Relaxed point defects in Al2PtHf3PdSbAu (P3m1)

Each is one defect in a periodic cell, named by the atoms that it adds and removes. Nearby atoms may have rearranged, and its site needn't be the most stable one. Unless it was free, the lattice is the bulk crystal's, which may come from another functional.

One Pt vacancy (Al14Au7Hf21Pd7Pt6Sb7), relaxed in r2SCAN:
62
Lattice="-2.2067 -11.4661 0 -8.8266 7.6441 0 -13.2399 15.2882 -10.9124" pbc="T T T"
Al -17.628 7.627 -10.829
Al -19.888 11.452 -10.828
Al -15.447 11.498 -10.828
Al -22.091 15.257 -10.832
Al -17.617 15.279 -10.832
Al -19.869 19.148 -10.831
Hf -17.653 10.191 -9.066
Hf -13.242 10.171 -9.08
Hf -19.84 14.022 -9.086
Hf -17.671 17.849 -9.085
Hf -13.456 2.675 -8.95
Hf -15.447 6.118 -8.948
Hf -15.227 14.138 -8.948
Pt -17.636 7.624 -8.245
Pt -13.259 7.616 -8.243
Pt -19.884 11.46 -8.245
Pt -15.44 11.491 -8.244
Pt -11.047 11.497 -8.242
Pt -17.621 15.284 -8.242
Al -11.059 1.289 -7.42
Al -15.447 8.888 -7.419
Al -11.032 8.917 -7.386
Al -17.628 12.755 -7.421
Al -17.743 5.149 -7.336
Al -13.148 5.146 -7.337
Al -13.243 12.639 -7.336
Hf -15.446 3.825 -6.168
Hf -8.818 0.013 -5.648
Hf -11.023 3.805 -5.647
Hf -8.829 7.626 -5.64
Hf -13.252 7.656 -5.643
Hf -15.467 11.471 -5.647
Hf -11.017 11.473 -5.641
Pd -8.808 -2.558 -4.686
Pd -13.254 5.084 -4.689
Pd -15.445 8.921 -4.652
Pd -11.033 8.919 -4.653
Pd -13.243 12.767 -4.689
Pd -11.034 1.268 -4.648
Pd -8.831 5.096 -4.645
Sb -11.013 -1.289 -3.692
Sb -6.615 -1.306 -3.736
Sb -8.829 2.543 -3.695
Sb -13.268 2.564 -3.731
Sb -11.056 6.36 -3.692
Sb -6.594 6.386 -3.715
Sb -13.241 10.222 -3.713
Hf -6.628 -6.35 -1.817
Hf -4.407 -2.552 -1.816
Hf -8.811 -2.55 -1.818
Hf -11.041 1.261 -1.801
Hf -6.618 1.272 -1.807
Hf -8.827 5.089 -1.801
Hf -11.04 8.923 -1.802
Au -4.413 -5.097 -0.857
Au -6.608 -1.274 -0.869
Au -8.831 2.537 -0.857
Au -4.419 2.562 -0.866
Au -8.831 -5.094 -0.811
Au -11.03 -1.282 -0.808
Au -2.207 -1.273 -0.808
Al -8.826 7.643 -0.018
